Relaxed structures from a DFT study of these cases:
- MoO2Cl2 adsorbed on a full inhibitor layer of (dimethylamino)trimethylsilane (bound by SiMe3(NMe2) → SiC4H12N* + CH3*; 0.9 per nm²) on bare amorphous Al2O3
- the reaction MoO2Cl2 → MoO2Cl* + Cl* at a full inhibitor layer of (dimethylamino)trimethylsilane (bound by SiMe3(NMe2) → SiC4H12N* + CH3*; 0.9 per nm²) on bare amorphous Al2O3
- the reaction O-[C4H12NSi]* + MoO2Cl2 → O-MoOCl2(O[C4H12NSi])* at a full inhibitor layer of (dimethylamino)trimethylsilane (bound by SiMe3(NMe2) → SiC4H12N* + CH3*; 0.9 per nm²) on bare amorphous Al2O3

They can include metastable forms and reference structures, such as a clean host or a free molecule. Learned potentials proposed many of the starting structures, and made any amorphous part.

A slab (Al36C5Cl2H21MoNO59Si), relaxed in r2SCAN+rVV10 with the first 52 atoms held:
126
Lattice="10.3634 0 0 -0.0736 10.699 0 0 0 27.5" pbc="T T F"
H 0.559 4.656 6
H 9.607 0.713 6.199
H 5.632 10.403 6.731
O 0.467 5.129 6.829
O 9.748 10.666 6.761
H 9.216 6.821 7.071
O 5.081 10.394 7.52
H 5.85 3.325 7.611
H 1.074 0.032 7.696
O 8.667 6.339 7.703
O 9.895 2.857 7.856
O 7.309 9.059 7.923
O 7.394 1.112 8.008
O 5.21 2.731 8.013
O 2.407 3.369 8.13
Al 9.449 4.684 8.081
Al 1.776 5.05 8.104
O 2.843 6.349 8.106
Al 8.641 10.293 8.097
O 1.708 0.529 8.281
Al 1.059 2.227 8.485
Al 5.694 1.061 8.626
O 7.882 4.029 8.639
O 9.609 8.793 8.656
Al 8.473 2.212 8.85
Al 5.698 9.097 8.78
Al 8.071 7.672 8.858
O 3.776 9.044 9.201
Al 3.864 3.176 9.336
O 0.419 4.942 9.326
O 9.387 0.712 9.424
Al 3.141 7.388 9.432
O 4.031 1.361 9.509
O 6.329 7.542 9.528
Al 2.936 10.63 9.5
O 5.972 10.427 9.972
Al 6.879 4.149 10.114
O 0.801 2.328 10.245
O 5.134 4.168 10.174
Al 10.305 8.272 10.16
O 1.593 7.613 10.329
O 9.011 7.104 10.36
O 7.605 2.534 10.503
O 2.728 4.054 10.619
Al 0.226 0.58 10.739
O 4.096 6.629 10.674
Al 0.954 4.024 10.781
O 1.936 10.629 10.955
O 7.274 5.504 11.122
Al 5.875 6.843 11.183
O 9.971 9.604 11.252
Al 4.009 4.947 11.604
Al 5.877 10.134 11.685
Al 8.955 6.014 11.766
Al 8.103 1.882 12.014
O 10.116 4.557 11.991
Al 1.848 7.183 12.053
O 9.798 1.386 12.191
O 6.255 8.409 12.175
O 7.295 0.349 12.415
O 0.118 7.316 12.46
O 2.466 5.614 12.609
O 5.227 5.948 12.634
O 4.383 10.541 12.603
Al 2.475 10.353 12.694
O 4.396 3.558 12.859
Al 10.081 8.969 12.905
O 2.575 8.488 12.989
O 7.44 2.843 13.274
O 2.26 1.414 13.375
O 8.522 5.822 13.476
O 0.778 10.203 13.568
Al 0.402 1.261 13.7
Al 6.912 8.396 13.832
O 8.556 9.044 13.782
Al 3.405 2.572 13.927
Al 5.892 3.24 13.855
Al 9.817 4.497 13.856
Al 7.895 10.695 14.039
Al 2.347 5.404 14.346
Al 5.16 6.088 14.341
Al 4.856 0.025 14.379
O 0.217 2.909 14.372
O 4.918 1.805 14.581
O 6.372 9.969 14.614
O 0.652 5.569 14.675
O 9.141 0.959 14.827
Al 2.721 8.318 14.815
O 6.065 4.667 14.907
O 3.562 6.62 14.901
O 6.512 7.096 14.881
Al 7.696 5.6 15.016
O 2.875 3.861 15.086
O 3.57 9.782 15.117
O 8.694 4.169 15.34
Al 9.308 2.561 15.663
O 1.306 7.918 15.7
O 8.852 6.628 16.136
Al 0.375 6.553 16.162
H 8.931 9.74 16.645
O 1.65 2.217 16.787
H 7.21 9.4 16.898
O 1.419 5.107 16.984
Mo 2.435 3.661 17.108
C 8.211 9.261 17.313
Cl 4.708 3.574 17.407
Si 8.562 7.469 17.534
C 9.137 2.227 17.58
H 8.072 2.097 17.817
H 0.616 9.18 17.76
H 9.658 1.335 17.933
H 6.297 6.752 18.062
N 10.244 7.229 18.124
H 9.486 3.067 18.187
H 8.247 9.789 18.27
C 7.271 6.6 18.537
C 0.648 8.423 18.537
H 7.442 5.525 18.607
H 1.692 8.139 18.679
H 9.861 5.273 18.867
C -0.015 6.196 19.178
Cl 2.239 3.526 19.417
H 1.034 5.973 19.367
H 0.265 8.828 19.48
H 7.199 7.002 19.55
H 9.89 6.541 20.111

A slab (Al36C5Cl2H21MoNO59Si), relaxed in r2SCAN+rVV10 with the first 52 atoms held:
126
Lattice="10.3634 0 0 -0.0736 10.699 0 0 0 27.5" pbc="T T F"
H 0.559 4.656 6
H 9.607 0.713 6.199
H 5.632 10.403 6.731
O 0.467 5.129 6.829
O 9.748 10.666 6.761
H 9.216 6.821 7.071
O 5.081 10.394 7.52
H 5.85 3.325 7.611
H 1.074 0.032 7.696
O 8.667 6.339 7.703
O 9.895 2.857 7.856
O 7.309 9.059 7.923
O 7.394 1.112 8.008
O 5.21 2.731 8.013
O 2.407 3.369 8.13
Al 9.449 4.684 8.081
Al 1.776 5.05 8.104
O 2.843 6.349 8.106
Al 8.641 10.293 8.097
O 1.708 0.529 8.281
Al 1.059 2.227 8.485
Al 5.694 1.061 8.626
O 7.882 4.029 8.639
O 9.609 8.793 8.656
Al 8.473 2.212 8.85
Al 5.698 9.097 8.78
Al 8.071 7.672 8.858
O 3.776 9.044 9.201
Al 3.864 3.176 9.336
O 0.419 4.942 9.326
O 9.387 0.712 9.424
Al 3.141 7.388 9.432
O 4.031 1.361 9.509
O 6.329 7.542 9.528
Al 2.936 10.63 9.5
O 5.972 10.427 9.972
Al 6.879 4.149 10.114
O 0.801 2.328 10.245
O 5.134 4.168 10.174
Al 10.305 8.272 10.16
O 1.593 7.613 10.329
O 9.011 7.104 10.36
O 7.605 2.534 10.503
O 2.728 4.054 10.619
Al 0.226 0.58 10.739
O 4.096 6.629 10.674
Al 0.954 4.024 10.781
O 1.936 10.629 10.955
O 7.274 5.504 11.122
Al 5.875 6.843 11.183
O 9.971 9.604 11.252
Al 4.009 4.947 11.604
Al 5.883 10.13 11.686
Al 8.955 6.018 11.765
Al 8.112 1.89 12.024
O 10.099 4.529 12
Al 1.839 7.174 12.047
O 9.815 1.417 12.232
O 6.269 8.406 12.174
O 7.315 0.344 12.396
O 0.103 7.314 12.429
O 2.466 5.603 12.572
O 5.23 5.944 12.631
O 4.385 10.515 12.614
Al 2.464 10.347 12.666
O 4.393 3.572 12.896
Al 10.096 8.967 12.902
O 2.556 8.476 12.993
O 2.245 1.416 13.228
O 7.441 2.8 13.342
O 8.5 5.818 13.467
O 0.782 10.202 13.578
Al 0.425 1.271 13.771
Al 6.922 8.395 13.833
O 8.576 9.035 13.784
Al 3.385 2.512 13.89
Al 5.871 3.21 13.9
Al 9.813 4.504 13.862
Al 7.928 10.693 14.017
Al 2.333 5.345 14.299
Al 5.148 6.069 14.336
Al 4.807 10.678 14.393
O 0.378 2.974 14.494
O 0.636 5.673 14.533
O 4.894 1.766 14.56
O 6.419 9.973 14.609
O 9.156 1.009 14.804
Al 2.742 8.253 14.813
O 6.046 4.655 14.939
O 3.535 6.538 14.888
O 6.493 7.09 14.869
O 2.705 3.744 15.018
Al 7.674 5.615 15.004
O 3.731 9.602 15.149
O 8.705 4.187 15.318
Al 8.67 2.477 15.749
O 1.318 7.929 15.72
Al 0.337 6.575 16.076
O 8.827 6.661 16.104
Cl 2.067 0.978 16.168
Mo 1.305 3.204 16.459
H 9.246 9.718 16.62
H 6.635 1.073 16.688
O 1.062 4.933 16.726
H 7.49 9.569 16.827
C 7.117 2.036 16.87
H 6.324 2.788 16.857
O 10.109 2.604 16.961
C 8.459 9.333 17.273
Si 8.609 7.515 17.511
H 7.485 1.993 17.904
H 0.763 9.041 17.927
H 6.276 7.077 18.039
N 10.257 7.122 18.103
H 8.517 9.867 18.224
Cl 2.657 3.152 18.335
H 7.26 5.695 18.537
C 7.225 6.785 18.499
C 0.738 8.213 18.63
H 9.69 5.149 18.65
H 1.759 7.846 18.745
C 10.286 5.976 19.038
H 0.948 5.622 19.155
H 7.216 7.162 19.524
H 0.375 8.552 19.606
H 9.897 6.265 20.019

A slab (Al36C5Cl2H21MoNO59Si), relaxed in r2SCAN+rVV10 with the first 52 atoms held:
126
Lattice="10.3634 0 0 -0.0736 10.699 0 0 0 27.5" pbc="T T F"
H 0.559 4.656 6
H 9.607 0.713 6.199
H 5.632 10.403 6.731
O 0.467 5.129 6.829
O 9.748 10.666 6.761
H 9.216 6.821 7.071
O 5.081 10.394 7.52
H 5.85 3.325 7.611
H 1.074 0.032 7.696
O 8.667 6.339 7.703
O 9.895 2.857 7.856
O 7.309 9.059 7.923
O 7.394 1.112 8.008
O 5.21 2.731 8.013
O 2.407 3.369 8.13
Al 9.449 4.684 8.081
Al 1.776 5.05 8.104
O 2.843 6.349 8.106
Al 8.641 10.293 8.097
O 1.708 0.529 8.281
Al 1.059 2.227 8.485
Al 5.694 1.061 8.626
O 7.882 4.029 8.639
O 9.609 8.793 8.656
Al 8.473 2.212 8.85
Al 5.698 9.097 8.78
Al 8.071 7.672 8.858
O 3.776 9.044 9.201
Al 3.864 3.176 9.336
O 0.419 4.942 9.326
O 9.387 0.712 9.424
Al 3.141 7.388 9.432
O 4.031 1.361 9.509
O 6.329 7.542 9.528
Al 2.936 10.63 9.5
O 5.972 10.427 9.972
Al 6.879 4.149 10.114
O 0.801 2.328 10.245
O 5.134 4.168 10.174
Al 10.305 8.272 10.16
O 1.593 7.613 10.329
O 9.011 7.104 10.36
O 7.605 2.534 10.503
O 2.728 4.054 10.619
Al 0.226 0.58 10.739
O 4.096 6.629 10.674
Al 0.954 4.024 10.781
O 1.936 10.629 10.955
O 7.274 5.504 11.122
Al 5.875 6.843 11.183
O 9.971 9.604 11.252
Al 4.009 4.947 11.604
Al 5.886 10.13 11.685
Al 8.955 6.018 11.766
Al 8.112 1.891 12.023
O 10.1 4.529 12.001
Al 1.837 7.173 12.046
O 9.815 1.417 12.233
O 6.27 8.406 12.174
O 7.317 0.345 12.399
O 0.102 7.314 12.43
O 2.465 5.604 12.573
O 5.231 5.944 12.631
O 4.387 10.517 12.61
Al 2.466 10.346 12.668
O 4.39 3.574 12.899
Al 10.096 8.967 12.902
O 2.556 8.476 12.988
O 2.246 1.415 13.233
O 7.438 2.804 13.337
O 8.5 5.816 13.468
O 0.782 10.202 13.579
Al 0.425 1.271 13.77
Al 6.923 8.395 13.833
O 8.576 9.037 13.787
Al 3.385 2.513 13.894
Al 5.871 3.213 13.897
Al 9.813 4.501 13.862
Al 7.927 10.693 14.021
Al 2.332 5.35 14.3
Al 5.148 6.07 14.336
Al 4.807 10.682 14.388
O 0.384 2.974 14.494
O 0.635 5.673 14.534
O 4.896 1.768 14.56
O 6.416 9.972 14.611
O 9.155 1.011 14.807
Al 2.739 8.257 14.807
O 6.045 4.655 14.94
O 3.535 6.544 14.887
O 6.493 7.09 14.87
O 2.707 3.749 15.026
Al 7.673 5.613 15.004
O 3.716 9.616 15.135
O 8.704 4.182 15.317
O 1.316 7.932 15.712
Al 8.67 2.475 15.758
Al 0.334 6.58 16.075
O 8.826 6.658 16.106
Cl 2.08 0.989 16.184
Mo 1.308 3.21 16.465
H 9.17 9.73 16.64
H 6.641 1.068 16.696
O 1.055 4.938 16.729
H 7.42 9.525 16.847
C 7.121 2.032 16.881
H 6.328 2.783 16.871
O 10.113 2.606 16.964
C 8.396 9.315 17.291
Si 8.599 7.501 17.519
H 7.49 1.984 17.914
H 0.724 9.079 17.885
H 6.281 6.988 18.045
N 10.259 7.144 18.1
H 8.44 9.845 18.246
Cl 2.65 3.167 18.348
H 7.31 5.641 18.549
C 7.238 6.73 18.508
C 0.72 8.263 18.602
H 9.735 5.171 18.69
H 1.75 7.921 18.719
C -0.04 6.015 19.053
H 0.993 5.68 19.159
H 7.214 7.108 19.532
H 0.354 8.613 19.574
H 9.945 6.314 20.036

A slab (Al36C5Cl2H21MoNO59Si), relaxed in r2SCAN+rVV10 with the first 52 atoms held:
126
Lattice="10.3634 0 0 -0.0736 10.699 0 0 0 27.5" pbc="T T F"
H 0.559 4.656 6
H 9.607 0.713 6.199
H 5.632 10.403 6.731
O 0.467 5.129 6.829
O 9.748 10.666 6.761
H 9.216 6.821 7.071
O 5.081 10.394 7.52
H 5.85 3.325 7.611
H 1.074 0.032 7.696
O 8.667 6.339 7.703
O 9.895 2.857 7.856
O 7.309 9.059 7.923
O 7.394 1.112 8.008
O 5.21 2.731 8.013
O 2.407 3.369 8.13
Al 9.449 4.684 8.081
Al 1.776 5.05 8.104
O 2.843 6.349 8.106
Al 8.641 10.293 8.097
O 1.708 0.529 8.281
Al 1.059 2.227 8.485
Al 5.694 1.061 8.626
O 7.882 4.029 8.639
O 9.609 8.793 8.656
Al 8.473 2.212 8.85
Al 5.698 9.097 8.78
Al 8.071 7.672 8.858
O 3.776 9.044 9.201
Al 3.864 3.176 9.336
O 0.419 4.942 9.326
O 9.387 0.712 9.424
Al 3.141 7.388 9.432
O 4.031 1.361 9.509
O 6.329 7.542 9.528
Al 2.936 10.63 9.5
O 5.972 10.427 9.972
Al 6.879 4.149 10.114
O 0.801 2.328 10.245
O 5.134 4.168 10.174
Al 10.305 8.272 10.16
O 1.593 7.613 10.329
O 9.011 7.104 10.36
O 7.605 2.534 10.503
O 2.728 4.054 10.619
Al 0.226 0.58 10.739
O 4.096 6.629 10.674
Al 0.954 4.024 10.781
O 1.936 10.629 10.955
O 7.274 5.504 11.122
Al 5.875 6.843 11.183
O 9.971 9.604 11.252
Al 4.009 4.947 11.604
Al 5.834 10.116 11.699
Al 8.946 6.016 11.777
Al 8.09 1.85 12.001
O 10.096 4.508 11.966
Al 1.813 7.216 12.053
O 9.794 1.395 12.204
O 6.196 8.421 12.207
O 7.273 0.341 12.403
O 0.083 7.282 12.488
O 2.417 5.636 12.555
O 5.243 5.903 12.621
Al 2.436 10.326 12.664
O 4.343 10.563 12.669
O 4.4 3.55 12.877
Al 9.959 8.929 12.908
O 2.592 8.493 12.974
O 2.204 1.36 13.3
O 7.515 2.835 13.305
O 8.574 5.681 13.495
O 0.709 10.137 13.557
Al 0.381 1.183 13.717
Al 9.732 4.333 13.762
O 8.431 8.965 13.78
Al 3.421 2.449 13.852
Al 5.909 3.146 13.862
Al 7.941 10.642 13.994
Al 6.488 8.486 14.052
O 0.372 2.906 14.34
Al 2.398 5.313 14.25
Al 5.277 5.963 14.334
O 4.928 1.751 14.536
Al 4.805 10.593 14.49
O 4.709 8.712 14.584
Al 3.077 8.076 14.694
O 9.177 0.961 14.788
O 0.689 5.269 14.781
O 6.506 10.207 14.82
O 2.661 3.686 14.925
O 6.154 4.541 14.938
O 3.666 6.308 14.903
O 6.624 6.957 14.89
Al 7.759 5.533 15.036
O 8.805 4.044 15.387
O 1.569 7.639 15.466
Cl 2.966 10.47 15.817
Al 8.686 2.323 15.859
Mo 1.013 3.596 16.139
Al 0.392 6.598 16.13
O 8.894 6.535 16.155
H 9.942 9.397 16.526
H 6.261 2.349 16.772
O 10.296 2.382 16.82
H 7.477 9.24 16.965
C 7.221 1.925 17.076
O 0.77 5.06 17.143
H 7.065 0.854 17.218
H 1.112 9.425 17.378
Cl 2.677 2.821 17.538
C 0.057 9.181 17.483
H 6.335 8.052 17.566
Si 8.602 7.146 17.672
C 7.328 8.477 17.73
N 10.286 7.739 17.821
H 7.458 2.353 18.057
H 9.971 9.805 18.261
H 7.287 5.308 18.597
H 7.326 8.969 18.707
H 9.01 4.987 18.798
C 8.248 5.766 18.853
H 1.75 7.663 18.854
C 0.696 7.442 19.04
H 0.605 6.389 19.299
H 8.174 6.116 19.885
H 0.359 8.057 19.881

A slab (Al36C5H21NO57Si), relaxed in r2SCAN+rVV10 with the first 52 atoms held:
121
Lattice="10.3634 0 0 -0.0736 10.699 0 0 0 27.5" pbc="T T F"
H 0.559 4.656 6
H 9.607 0.713 6.199
H 5.632 10.403 6.731
O 0.467 5.129 6.829
O 9.748 10.666 6.761
H 9.216 6.821 7.071
O 5.081 10.394 7.52
H 5.85 3.325 7.611
H 1.074 0.032 7.696
O 8.667 6.339 7.703
O 9.895 2.857 7.856
O 7.309 9.059 7.923
O 7.394 1.112 8.008
O 5.21 2.731 8.013
O 2.407 3.369 8.13
Al 9.449 4.684 8.081
Al 1.776 5.05 8.104
O 2.843 6.349 8.106
Al 8.641 10.293 8.097
O 1.708 0.529 8.281
Al 1.059 2.227 8.485
Al 5.694 1.061 8.626
O 7.882 4.029 8.639
O 9.609 8.793 8.656
Al 8.473 2.212 8.85
Al 5.698 9.097 8.78
Al 8.071 7.672 8.858
O 3.776 9.044 9.201
Al 3.864 3.176 9.336
O 0.419 4.942 9.326
O 9.387 0.712 9.424
Al 3.141 7.388 9.432
O 4.031 1.361 9.509
O 6.329 7.542 9.528
Al 2.936 10.63 9.5
O 5.972 10.427 9.972
Al 6.879 4.149 10.114
O 0.801 2.328 10.245
O 5.134 4.168 10.174
Al 10.305 8.272 10.16
O 1.593 7.613 10.329
O 9.011 7.104 10.36
O 7.605 2.534 10.503
O 2.728 4.054 10.619
Al 0.226 0.58 10.739
O 4.096 6.629 10.674
Al 0.954 4.024 10.781
O 1.936 10.629 10.955
O 7.274 5.504 11.122
Al 5.875 6.843 11.183
O 9.971 9.604 11.252
Al 4.009 4.947 11.604
Al 5.855 10.138 11.682
Al 8.962 6.024 11.757
Al 8.116 1.863 12.024
O 10.126 4.598 12
Al 1.885 7.193 12.05
O 9.792 1.379 12.161
O 6.232 8.409 12.155
O 7.272 0.357 12.419
O 0.157 7.32 12.491
O 2.473 5.625 12.616
O 5.213 5.946 12.644
O 4.38 10.56 12.609
Al 2.471 10.391 12.683
O 4.528 3.465 12.75
Al 10.098 8.976 12.896
O 2.617 8.516 12.955
O 2.235 1.441 13.354
O 7.552 2.734 13.499
O 8.534 5.893 13.477
O 0.795 10.213 13.529
Al 0.379 1.268 13.706
O 8.54 8.959 13.732
Al 6.872 8.358 13.812
Al 3.422 2.593 13.868
Al 5.885 3.192 13.902
Al 9.851 4.576 13.891
Al 7.903 10.604 14.016
O 10.334 2.913 14.29
Al 4.872 0.024 14.389
Al 2.378 5.344 14.364
Al 5.08 6.049 14.353
O 4.929 1.786 14.577
O 6.376 9.923 14.603
O 9.195 0.835 14.742
O 0.698 5.577 14.781
Al 2.731 8.363 14.765
O 2.948 3.858 14.914
O 6.052 4.652 14.905
O 3.503 6.663 14.923
O 6.428 7.079 14.862
Al 7.632 5.666 14.982
Al 8.667 2.564 15.135
O 3.596 9.79 15.145
O 8.716 4.348 15.394
O 1.208 8.171 15.562
Al 0.174 6.877 15.791
O 8.736 6.871 16.097
H 7.126 1.057 16.707
C 7.545 2.069 16.711
H 6.718 2.76 16.906
H 10.167 4.381 17.267
H 8.196 2.107 17.598
H 1.504 4.734 17.594
N 0.211 6.407 17.748
Si 8.808 6.849 17.754
C 0.481 4.95 17.906
H 9.217 9.273 17.939
H 7.829 4.595 17.975
H 2.173 6.948 18.279
H 7.542 8.851 18.267
H 6.673 5.863 18.406
H 1.004 8.261 18.381
C 8.577 8.544 18.442
C 7.72 5.553 18.486
C 1.151 7.2 18.566
H 0.351 4.649 18.949
H 7.933 5.406 19.548
H 8.765 8.597 19.516
H 1.02 6.984 19.631

A slab (Al36C5Cl2H21MoNO59Si), relaxed in r2SCAN+rVV10 with the first 52 atoms held:
126
Lattice="10.3634 0 0 -0.0736 10.699 0 0 0 27.5" pbc="T T F"
H 0.559 4.656 6
H 9.607 0.713 6.199
H 5.632 10.403 6.731
O 0.467 5.129 6.829
O 9.748 10.666 6.761
H 9.216 6.821 7.071
O 5.081 10.394 7.52
H 5.85 3.325 7.611
H 1.074 0.032 7.696
O 8.667 6.339 7.703
O 9.895 2.857 7.856
O 7.309 9.059 7.923
O 7.394 1.112 8.008
O 5.21 2.731 8.013
O 2.407 3.369 8.13
Al 9.449 4.684 8.081
Al 1.776 5.05 8.104
O 2.843 6.349 8.106
Al 8.641 10.293 8.097
O 1.708 0.529 8.281
Al 1.059 2.227 8.485
Al 5.694 1.061 8.626
O 7.882 4.029 8.639
O 9.609 8.793 8.656
Al 8.473 2.212 8.85
Al 5.698 9.097 8.78
Al 8.071 7.672 8.858
O 3.776 9.044 9.201
Al 3.864 3.176 9.336
O 0.419 4.942 9.326
O 9.387 0.712 9.424
Al 3.141 7.388 9.432
O 4.031 1.361 9.509
O 6.329 7.542 9.528
Al 2.936 10.63 9.5
O 5.972 10.427 9.972
Al 6.879 4.149 10.114
O 0.801 2.328 10.245
O 5.134 4.168 10.174
Al 10.305 8.272 10.16
O 1.593 7.613 10.329
O 9.011 7.104 10.36
O 7.605 2.534 10.503
O 2.728 4.054 10.619
Al 0.226 0.58 10.739
O 4.096 6.629 10.674
Al 0.954 4.024 10.781
O 1.936 10.629 10.955
O 7.274 5.504 11.122
Al 5.875 6.843 11.183
O 9.971 9.604 11.252
Al 4.009 4.947 11.604
Al 5.847 10.146 11.683
Al 8.967 6.028 11.767
Al 8.116 1.868 12.029
O 10.135 4.602 12.006
Al 1.864 7.193 12.05
O 6.228 8.412 12.14
O 9.792 1.38 12.164
O 7.259 0.369 12.429
O 0.133 7.316 12.478
O 2.469 5.627 12.596
O 5.216 5.947 12.639
O 4.36 10.546 12.602
O 4.517 3.463 12.744
Al 2.454 10.38 12.693
Al 10.084 8.973 12.899
O 2.573 8.505 12.985
O 2.219 1.436 13.358
O 7.554 2.75 13.502
O 8.537 5.873 13.495
O 0.778 10.204 13.553
Al 0.365 1.268 13.715
O 8.532 8.974 13.738
Al 6.877 8.364 13.783
Al 3.41 2.589 13.859
Al 5.877 3.179 13.89
Al 9.872 4.595 13.903
Al 7.881 10.611 14.037
O 10.33 2.92 14.298
Al 2.391 5.356 14.333
Al 5.107 6.062 14.344
Al 4.847 0.016 14.381
O 4.916 1.78 14.565
O 6.344 9.911 14.576
O 9.175 0.851 14.746
O 0.719 5.591 14.785
O 6.493 7.07 14.835
Al 2.697 8.357 14.802
O 2.939 3.863 14.903
O 6.046 4.641 14.883
O 3.53 6.666 14.893
Al 7.621 5.616 14.989
Al 8.664 2.578 15.147
O 3.557 9.799 15.137
O 8.75 4.368 15.436
O 1.257 8.076 15.719
Al 0.305 6.725 16.045
O 8.867 6.837 16.331
H 7.011 1.145 16.682
C 7.532 2.107 16.718
H 1.665 4.035 16.765
H 6.798 2.874 16.983
H 3.041 5.925 17.023
O 7.726 9.253 17.026
H -0.015 4.019 17.326
H 8.218 2.023 17.576
C 0.996 4.335 17.574
N 1.034 5.832 17.72
Cl 6.3 6.292 17.698
Mo 8.053 7.8 17.752
C 2.465 6.25 17.886
H 2.531 7.334 17.955
H 1.325 3.859 18.503
O 9.76 7.792 18.538
H 8.594 4.774 18.654
H 2.888 5.786 18.78
Si 0.074 6.393 19.141
C 9.141 5.131 19.53
Cl 7.265 8.335 19.898
H 9.607 4.257 19.992
H 8.419 5.537 20.242
H 1.803 7.642 20.393
C 1.104 6.834 20.604
H 1.667 5.976 20.979
H 0.433 7.165 21.4

A slab (Al36C5Cl2H21MoNO59Si), relaxed in r2SCAN+rVV10 with the first 52 atoms held:
126
Lattice="10.3634 0 0 -0.0736 10.699 0 0 0 27.5" pbc="T T F"
H 0.559 4.656 6
H 9.607 0.713 6.199
H 5.632 10.403 6.731
O 0.467 5.129 6.829
O 9.748 10.666 6.761
H 9.216 6.821 7.071
O 5.081 10.394 7.52
H 5.85 3.325 7.611
H 1.074 0.032 7.696
O 8.667 6.339 7.703
O 9.895 2.857 7.856
O 7.309 9.059 7.923
O 7.394 1.112 8.008
O 5.21 2.731 8.013
O 2.407 3.369 8.13
Al 9.449 4.684 8.081
Al 1.776 5.05 8.104
O 2.843 6.349 8.106
Al 8.641 10.293 8.097
O 1.708 0.529 8.281
Al 1.059 2.227 8.485
Al 5.694 1.061 8.626
O 7.882 4.029 8.639
O 9.609 8.793 8.656
Al 8.473 2.212 8.85
Al 5.698 9.097 8.78
Al 8.071 7.672 8.858
O 3.776 9.044 9.201
Al 3.864 3.176 9.336
O 0.419 4.942 9.326
O 9.387 0.712 9.424
Al 3.141 7.388 9.432
O 4.031 1.361 9.509
O 6.329 7.542 9.528
Al 2.936 10.63 9.5
O 5.972 10.427 9.972
Al 6.879 4.149 10.114
O 0.801 2.328 10.245
O 5.134 4.168 10.174
Al 10.305 8.272 10.16
O 1.593 7.613 10.329
O 9.011 7.104 10.36
O 7.605 2.534 10.503
O 2.728 4.054 10.619
Al 0.226 0.58 10.739
O 4.096 6.629 10.674
Al 0.954 4.024 10.781
O 1.936 10.629 10.955
O 7.274 5.504 11.122
Al 5.875 6.843 11.183
O 9.971 9.604 11.252
Al 4.009 4.947 11.604
Al 5.855 10.14 11.684
Al 8.962 6.029 11.771
Al 8.121 1.867 12.025
O 10.135 4.608 12.009
Al 1.872 7.191 12.048
O 6.237 8.407 12.149
O 9.797 1.38 12.163
O 7.268 0.366 12.424
O 0.145 7.318 12.488
O 2.471 5.626 12.606
O 5.214 5.948 12.637
O 4.37 10.547 12.604
O 4.519 3.457 12.733
Al 2.462 10.388 12.685
Al 10.093 8.976 12.899
O 2.599 8.511 12.961
O 2.225 1.438 13.352
O 7.561 2.747 13.495
O 8.531 5.882 13.503
O 0.79 10.207 13.544
Al 0.372 1.271 13.713
O 8.542 8.971 13.741
Al 6.887 8.355 13.798
Al 3.418 2.587 13.855
Al 5.882 3.171 13.874
Al 9.869 4.6 13.91
Al 7.893 10.611 14.03
O 10.331 2.924 14.293
Al 2.395 5.347 14.346
Al 5.104 6.054 14.342
Al 4.865 0.015 14.383
O 4.923 1.777 14.559
O 6.362 9.911 14.58
O 9.188 0.849 14.745
O 0.725 5.585 14.806
Al 2.735 8.357 14.764
O 2.948 3.855 14.903
O 6.042 4.63 14.863
O 3.531 6.665 14.896
O 6.479 7.066 14.854
Al 7.605 5.607 15.003
Al 8.665 2.579 15.143
O 3.584 9.792 15.147
O 8.753 4.373 15.434
O 1.273 8.125 15.655
Al 0.302 6.793 15.981
O 8.888 6.942 16.27
H 7.073 1.092 16.686
C 7.504 2.098 16.686
H 6.693 2.808 16.87
H 2.401 4.771 17.04
O 7.257 9.027 17.248
H 2.983 6.431 17.277
H 0.041 4.249 17.404
H 8.146 2.138 17.579
C 2.347 5.651 17.687
Cl 6.645 5.845 17.686
H 2.279 9.107 17.654
N 0.933 6.134 17.769
Mo 8.077 7.693 17.794
C 0.092 4.983 18.209
H 9.432 5.292 18.43
O 9.767 8.245 18.359
H 2.706 5.37 18.682
C 2.211 8.746 18.68
Si 0.824 7.561 18.891
H 3.168 8.308 18.972
H 0.516 4.526 19.105
H 2.03 9.602 19.336
Cl 7.495 7.673 20.06
C 0.64 6.964 20.632
H 10.126 6.337 20.785
H 1.528 6.405 20.937
H 0.551 7.825 21.298
